Relaxed surfaces of CaSi (Cmcm)

Miller indices refer to the conventional cell with roughly a = 4.5 Å, b = 10.7 Å, c = 3.9 Å. A slab's termination, or an adsorbate's site, needn't be the most stable one. Unless it was free, the lattice is the bulk crystal's, which may come from another functional.

A (010) slab with H added as an adsorbate (Ca8HSi8), relaxed in RPBE with the first 8 atoms held:
17
Lattice="3.9311 4.5947 0 -3.9311 4.5947 0 0 0 23.4735" pbc="T T F"
Ca -2.948 4.595 6.345
Ca 0.983 4.595 6.345
Si -0.983 2.297 6.996
Si -0.983 6.892 6.996
Si 0.983 2.297 8.506
Si 0.983 6.892 8.506
Ca -0.983 4.595 9.288
Ca 2.948 4.595 9.288
Ca 0.983 2.297 11.732
Ca 0.983 6.892 11.753
Si -0.983 4.595 12.423
Si 2.948 4.595 12.423
Si -2.948 4.539 13.895
Si 0.983 4.651 13.895
Ca -0.772 2.297 14.918
Ca -1.193 6.892 14.918
H 0.983 2.297 16.297

A (010) slab with NH2 added as an adsorbate (Ca8H2NSi8), relaxed in RPBE with the first 8 atoms held:
19
Lattice="3.9311 4.5947 0 -3.9311 4.5947 0 0 0 23.4735" pbc="T T F"
Ca -2.948 4.595 6.345
Ca 0.983 4.595 6.345
Si -0.983 2.297 6.996
Si -0.983 6.892 6.996
Si 0.983 2.297 8.506
Si 0.983 6.892 8.506
Ca -0.983 4.595 9.288
Ca 2.948 4.595 9.288
Ca 0.982 6.89 11.733
Ca 0.982 2.294 11.752
Si -0.983 4.592 12.419
Si 2.948 4.592 12.419
Si 0.982 4.529 13.886
Si -2.949 4.653 13.887
Ca -1.194 2.293 14.943
Ca -0.772 6.888 14.943
N 0.982 6.879 16.611
H 0.982 6.062 17.234
H 0.981 7.683 17.251

A (010) slab with NH2 added as an adsorbate (Ca8H2NSi8), relaxed in RPBE with the first 8 atoms held:
19
Lattice="3.9311 4.5947 0 -3.9311 4.5947 0 0 0 23.4735" pbc="T T F"
Ca -2.948 4.595 6.345
Ca 0.983 4.595 6.345
Si -0.983 2.297 6.996
Si -0.983 6.892 6.996
Si 0.983 2.297 8.506
Si 0.983 6.892 8.506
Ca -0.983 4.595 9.288
Ca 2.948 4.595 9.288
Ca 0.983 2.295 11.775
Ca 0.983 6.889 11.775
Si -0.983 4.592 12.31
Si 2.948 4.591 12.489
Si -2.8 4.591 13.892
Si 0.834 4.591 13.893
Ca -0.983 1.937 14.975
Ca -0.983 7.241 14.972
N 2.949 4.588 16.487
H 2.135 4.587 17.116
H 3.763 4.587 17.116
